Relaxed crystal structures

LuOI (R-3m), relaxed in r2SCAN+rVV10:
{"group": "R-3m", "cell": {"a": 3.823, "c": 31.583}, "sites": [["Lu", "6c", 0, 0, 0.3765], ["O", "6c", 0, 0, 0.3068], ["I", "6c", 0, 0, 0.1106]]}

LuOI (Pnma), relaxed in r2SCAN+rVV10:
{"group": "Pnma", "cell": {"a": 7.222, "b": 3.808, "c": 9.8}, "sites": [["Lu", "4c", 0.1594, 0.25, 0.0678], ["O", "4c", 0.8745, 0.25, 0.0247], ["I", "4c", 0.4748, 0.25, 0.8244]]}

LaOI (R-3m), relaxed in r2SCAN+rVV10:
{"group": "R-3m", "cell": {"a": 4.139, "c": 32.789}, "sites": [["La", "6c", 0, 0, 0.3789], ["O", "6c", 0, 0, 0.3064], ["I", "6c", 0, 0, 0.1143]]}

LuOI (Amm2), relaxed in r2SCAN+rVV10:
{"group": "Amm2", "cell": {"a": 3.857, "b": 3.934, "c": 18.817}, "sites": [["Lu", "2b", 0.5, 0, 0.0533], ["Lu", "2a", 0, 0, 0.444], ["O", "2a", 0, 0, 0.9965], ["O", "2b", 0.5, 0, 0.5044], ["I", "2a", 0, 0, 0.1753], ["I", "2b", 0.5, 0, 0.8457]]}
